Relaxed structures: Fm-3m TiN(100) on Pbam PbZrO3(011)

10 cells of TiN(100) on 1 of PbZrO3(011), with [011] along [100]; the film is strained by −1.8% and −4.0% in the plane and +1.1% along its normal. The learned potential PET-MAD placed the film on the substrate, for up to three pairs of terminations. DFT then relaxed up to 6 Å on each side of the interface, with the rest of the substrate held and the rest of the film rigid, and the same atoms of each slab alone.

The interface (60 N, 72 O, 24 Pb, 60 Ti and 24 Zr atoms), relaxed in r2SCAN+rVV10:
240
Lattice="5.8805 0 0 0 14.369 0 0 0 46.08" pbc="T T F"
O 1.962 10.779 6.612
O 0.887 3.33 6.923
Pb 0.787 1.227 7.356
Pb 1.995 8.685 7.351
O 4.571 1.221 8.028
Zr 1.446 4.715 8.176
O 3.116 5.752 8.228
Zr 1.52 11.809 8.177
O 4.006 8.548 8.264
O 5.697 12.729 8.605
O 0.09 5.978 8.761
O 2.853 13.033 8.925
O 1.382 10.15 9.309
Pb 4.3 3.116 9.537
Zr 4.314 6.905 9.452
Zr 4.43 14.151 9.472
O 1.877 3.508 9.717
Pb 4.558 10.308 9.722
O 0.413 0.813 10.119
O 3.366 1.279 10.558
O 2.672 7.774 10.657
O 5.533 8.262 10.678
O 4.085 5.456 11.078
Zr 1.476 2.117 11.238
Zr 1.469 9.303 11.273
Pb 1.137 13.052 11.34
Pb 1.73 5.789 11.386
O 4.64 13.194 11.431
O 3.015 10.55 11.892
O 0.057 10.751 11.87
O 5.811 3.183 12.111
O 2.872 3.146 12.514
O 1.622 0.632 12.716
Pb 4.129 0.967 12.949
Zr 4.46 4.531 12.933
Pb 4.649 8.094 12.909
Zr 4.36 11.719 12.928
O 1.176 8.431 13.142
O 2.759 5.789 13.483
O 5.699 6.011 13.637
O 0.182 12.675 13.914
O 3.122 12.897 14.068
O 4.705 10.255 14.408
Pb 1.752 3.35 14.602
Zr 1.52 6.967 14.623
Pb 1.231 10.592 14.642
Zr 1.42 14.155 14.618
O 4.259 3.685 14.835
O 2.94 1.213 15.137
O 0 1.095 15.307
O 2.94 8.07 15.609
O 0 7.952 15.779
O 1.319 5.481 16.081
Zr 4.46 2.199 16.293
Pb 4.692 5.816 16.314
Zr 4.36 9.38 16.298
Pb 4.172 12.943 16.274
O 1.764 13.28 16.508
O 0.182 10.638 16.848
O 3.122 10.86 17.003
O 2.759 3.154 17.279
O 5.699 3.377 17.433
O 4.116 0.735 17.774
Pb 1.709 1.071 18.008
Zr 1.52 4.634 17.983
Pb 1.189 8.198 17.968
Zr 1.42 11.816 17.988
O 4.562 8.533 18.2
O 0 6.062 18.503
O 2.94 5.944 18.673
O 0 12.919 18.974
O 2.94 12.801 19.144
O 1.622 10.33 19.447
Pb 4.649 3.423 19.639
Zr 4.36 7.048 19.659
Pb 4.129 10.665 19.679
Zr 4.46 14.229 19.663
O 1.176 3.759 19.873
O 2.759 1.118 20.213
O 5.699 1.34 20.368
O 0.182 8.003 20.644
O 3.122 8.225 20.799
O 4.705 5.584 21.139
Zr 1.42 9.483 21.349
Pb 1.752 13.047 21.333
Zr 1.52 2.295 21.354
Pb 1.231 5.92 21.373
O 4.298 13.351 21.529
O 2.947 10.879 21.825
O 5.83 10.744 21.947
O 2.922 3.494 22.282
O 5.87 3.341 22.431
O 1.157 0.745 22.68
Pb 4.613 1.182 22.817
Pb 4.206 8.264 22.936
Zr 4.405 4.646 23.046
Zr 4.449 11.873 22.973
O 1.791 8.487 23.309
O 0.247 5.964 23.852
O 2.783 12.942 23.9
O 3.288 6.236 24.018
O 5.864 12.873 24.119
O 4.118 10.319 24.358
O 2.823 1.521 24.468
Zr 1.383 0.022 24.619
Pb 1.24 3.496 24.834
O 4.453 3.711 24.918
Zr 1.488 7.235 24.936
Pb 1.546 10.956 24.991
O 5.761 1.351 25.194
O 5.664 8.158 25.807
Pb 4.406 5.703 26.024
Zr 3.877 1.715 26.126
Zr 4.358 9.607 26.21
Pb 4.103 12.872 26.16
O 2.585 8.588 26.363
O 2.151 5.865 26.483
O 2.315 0.129 26.555
O 2.485 3.001 26.738
O 5.635 11.157 26.682
Ti 2.383 5.71 28.436
N 3.985 1.41 28.468
N 3.984 9.956 28.524
Ti 2.406 14.363 28.547
Ti 2.449 2.873 28.614
Ti 2.466 8.535 28.562
Ti 5.513 11.391 28.647
N 0.987 1.409 28.713
N 0.963 4.273 28.698
N 3.94 4.289 28.704
N 0.99 7.117 28.692
N 3.942 7.113 28.659
N 1.051 9.96 28.714
Ti 2.491 11.445 28.739
N 1.022 12.877 28.651
N 3.956 12.872 28.67
Ti 5.435 14.299 28.781
Ti 5.448 2.843 28.859
Ti 5.393 5.69 28.859
Ti 5.475 8.511 28.851
Ti 3.917 1.382 30.789
N 2.471 2.819 30.795
N 5.411 2.822 30.811
N 2.472 5.693 30.777
N 5.413 5.69 30.831
Ti 1.046 7.12 30.848
Ti 3.906 7.114 30.839
N 5.422 8.55 30.817
N 2.487 8.567 30.752
Ti 1.031 9.998 30.836
Ti 3.957 9.99 30.781
N 2.493 11.434 30.767
N 5.429 11.431 30.77
Ti 1.021 12.876 30.813
Ti 3.95 12.874 30.811
N 2.48 14.307 30.757
N 5.413 14.317 30.775
Ti 1.03 1.375 30.854
Ti 1.037 4.266 30.866
Ti 3.906 4.268 30.854
N 3.947 1.375 32.948
Ti 2.476 2.815 32.916
Ti 5.414 2.813 32.905
Ti 2.476 5.686 32.937
Ti 5.412 5.695 32.908
Ti 2.483 8.562 32.908
Ti 5.42 8.569 32.896
N 3.949 10.002 32.944
Ti 2.483 11.438 32.883
Ti 5.42 11.435 32.902
N 3.948 12.873 32.948
Ti 2.478 14.314 32.899
Ti 5.418 14.304 32.888
N 1.006 1.377 32.965
N 1.004 4.252 32.978
N 3.945 4.251 32.972
N 1.008 7.128 32.973
N 3.947 7.129 32.966
N 1.014 10.001 32.962
N 1.011 12.873 32.959
Ti 1.007 1.379 35.09
Ti 3.947 1.379 35.09
N 2.478 2.815 35.058
N 5.419 2.815 35.058
Ti 1.007 4.253 35.09
Ti 3.947 4.253 35.09
N 2.478 5.688 35.058
N 5.419 5.688 35.058
Ti 1.007 7.127 35.09
Ti 3.947 7.127 35.09
N 2.478 8.562 35.058
N 5.419 8.562 35.058
Ti 1.007 10.001 35.09
Ti 3.947 10.001 35.09
N 2.478 11.436 35.058
N 5.419 11.436 35.058
Ti 1.007 12.874 35.09
Ti 3.947 12.874 35.09
N 2.478 14.31 35.058
N 5.419 14.31 35.058
N 1.006 1.377 37.208
N 3.947 1.377 37.208
Ti 2.475 2.814 37.185
Ti 5.415 2.814 37.185
N 1.006 4.251 37.208
N 3.947 4.251 37.208
Ti 2.475 5.688 37.185
Ti 5.415 5.688 37.185
N 1.006 7.125 37.208
N 3.947 7.125 37.208
Ti 2.475 8.562 37.185
Ti 5.415 8.562 37.185
N 1.006 9.998 37.208
N 3.947 9.998 37.208
Ti 2.475 11.436 37.185
Ti 5.415 11.436 37.185
N 1.006 12.872 37.208
N 3.947 12.872 37.208
Ti 2.475 14.309 37.185
Ti 5.415 14.309 37.185
Ti 1.007 1.377 39.216
Ti 3.947 1.377 39.216
Ti 1.007 4.251 39.216
Ti 3.947 4.251 39.216
Ti 1.007 7.125 39.216
Ti 3.947 7.125 39.216
Ti 1.007 9.998 39.216
Ti 3.947 9.998 39.216
Ti 1.007 12.872 39.216
Ti 3.947 12.872 39.216
N 2.478 2.816 39.431
N 5.418 2.816 39.431
N 2.478 5.689 39.431
N 5.418 5.689 39.431
N 2.478 8.563 39.431
N 5.418 8.563 39.431
N 2.478 11.437 39.431
N 5.418 11.437 39.431
N 2.478 14.311 39.431
N 5.418 14.311 39.431

The strained slab of Fm-3m TiN(100) alone (60 N and 60 Ti atoms), relaxed in r2SCAN+rVV10:
120
Lattice="5.8805 0 0 0 14.369 0 0 0 24" pbc="T T F"
N 0.856 1.192 6.602
N 3.796 1.192 6.602
N 0.856 4.066 6.602
N 3.796 4.066 6.602
N 0.856 6.94 6.602
N 3.796 6.94 6.602
N 0.856 9.814 6.602
N 3.796 9.814 6.602
N 0.856 12.688 6.602
N 3.796 12.688 6.602
Ti 2.326 2.629 6.801
Ti 5.266 2.629 6.801
Ti 2.326 5.503 6.801
Ti 5.266 5.503 6.801
Ti 2.326 8.377 6.801
Ti 5.266 8.377 6.801
Ti 2.326 11.251 6.801
Ti 5.266 11.251 6.801
Ti 2.326 14.124 6.801
Ti 5.266 14.124 6.801
Ti 0.856 1.192 8.842
Ti 3.796 1.192 8.843
N 2.326 2.629 8.787
N 5.266 2.629 8.787
Ti 0.856 4.066 8.842
Ti 3.796 4.066 8.842
N 2.326 5.503 8.787
N 5.266 5.503 8.787
Ti 0.856 6.94 8.843
Ti 3.796 6.94 8.842
N 2.326 8.377 8.787
N 5.266 8.377 8.787
Ti 0.856 9.814 8.842
Ti 3.796 9.814 8.842
N 2.326 11.251 8.787
N 5.266 11.251 8.787
Ti 0.856 12.688 8.843
Ti 3.796 12.688 8.842
N 2.326 14.124 8.787
N 5.266 14.124 8.787
Ti 2.326 2.629 10.889
Ti 5.266 2.629 10.889
Ti 2.326 5.503 10.889
Ti 5.266 5.503 10.889
Ti 2.326 8.377 10.889
Ti 5.266 8.377 10.889
Ti 2.326 11.251 10.889
Ti 5.266 11.251 10.889
Ti 2.326 14.124 10.889
Ti 5.266 14.124 10.889
N 0.856 1.192 10.964
N 3.796 1.192 10.964
N 0.856 4.066 10.964
N 3.796 4.066 10.964
N 0.856 6.94 10.964
N 3.796 6.94 10.964
N 0.856 9.814 10.964
N 3.796 9.814 10.964
N 0.856 12.688 10.964
N 3.796 12.688 10.964
Ti 0.856 1.193 13.087
Ti 3.796 1.193 13.087
N 2.327 2.628 13.055
N 5.267 2.628 13.055
Ti 0.856 4.067 13.087
Ti 3.796 4.067 13.087
N 2.327 5.502 13.055
N 5.267 5.502 13.055
Ti 0.856 6.941 13.087
Ti 3.796 6.941 13.087
N 2.327 8.376 13.055
N 5.267 8.376 13.055
Ti 0.856 9.814 13.087
Ti 3.796 9.814 13.087
N 2.327 11.25 13.055
N 5.267 11.25 13.055
Ti 0.856 12.688 13.087
Ti 3.796 12.688 13.087
N 2.327 14.124 13.055
N 5.267 14.124 13.055
N 0.855 1.191 15.204
N 3.795 1.191 15.204
Ti 2.323 2.628 15.181
Ti 5.264 2.628 15.181
N 0.855 4.065 15.204
N 3.795 4.065 15.204
Ti 2.323 5.502 15.181
Ti 5.264 5.502 15.181
N 0.855 6.939 15.204
N 3.795 6.939 15.204
Ti 2.323 8.376 15.181
Ti 5.264 8.376 15.181
N 0.855 9.812 15.204
N 3.795 9.812 15.204
Ti 2.323 11.249 15.181
Ti 5.264 11.249 15.181
N 0.855 12.686 15.204
N 3.795 12.686 15.204
Ti 2.323 14.123 15.181
Ti 5.264 14.123 15.181
Ti 0.856 1.191 17.213
Ti 3.796 1.191 17.213
Ti 0.856 4.065 17.213
Ti 3.796 4.065 17.213
Ti 0.856 6.939 17.213
Ti 3.796 6.939 17.213
Ti 0.856 9.812 17.213
Ti 3.796 9.812 17.213
Ti 0.856 12.686 17.213
Ti 3.796 12.686 17.213
N 2.326 2.63 17.428
N 5.266 2.63 17.428
N 2.326 5.503 17.428
N 5.266 5.503 17.428
N 2.326 8.377 17.428
N 5.266 8.377 17.428
N 2.326 11.251 17.428
N 5.266 11.251 17.428
N 2.326 14.125 17.428
N 5.266 14.125 17.428
